Relaxed surfaces of Ba2Sc6Y2In4O3 (I4/mmm)

Miller indices refer to the conventional cell with roughly a = 4.6 Å, c = 37.7 Å. A slab's termination, or an adsorbate's site, needn't be the most stable one. Unless it was free, the lattice is the bulk crystal's, which may come from another functional.

A (001) slab (2 Ba, 4 In, 3 O, 6 Sc and 2 Y atoms), relaxed in r2SCAN:
17
Lattice="4.5423 0 0 0 4.5423 0 0 0 31.6431" pbc="T T F"
Ba 0 0 7.867
In 2.271 2.271 9.105
Sc 2.271 0 11.021
Sc 0 2.271 11.021
O 0 0 11.175
Y 0 0 13.473
In 2.271 2.271 13.514
O 0 0 15.822
Sc 2.271 0 15.822
Sc 0 2.271 15.822
In 2.271 2.271 18.129
Y 0 0 18.17
O 0 0 20.468
Sc 2.271 0 20.622
Sc 0 2.271 20.622
In 2.271 2.271 22.538
Ba 0 0 23.776

A (001) slab with Ba2 beyond the crystal's formula (4 Ba, 4 In, 3 O, 6 Sc and 2 Y atoms), relaxed in r2SCAN:
19
Lattice="4.5423 0 0 0 4.5423 0 0 0 37.4244" pbc="T T F"
Ba 0 0 7.888
Ba 2.271 2.271 10.817
In 0 0 11.975
Sc 2.271 0 13.914
Sc 0 2.271 13.914
O 2.271 2.271 14.066
In 0 0 16.398
Y 2.271 2.271 16.365
Sc 2.271 0 18.712
Sc 0 2.271 18.712
O 2.271 2.271 18.712
In 0 0 21.026
Y 2.271 2.271 21.059
O 2.271 2.271 23.358
Sc 2.271 0 23.51
Sc 0 2.271 23.51
In 0 0 25.449
Ba 2.271 2.271 26.607
Ba 0 0 29.536
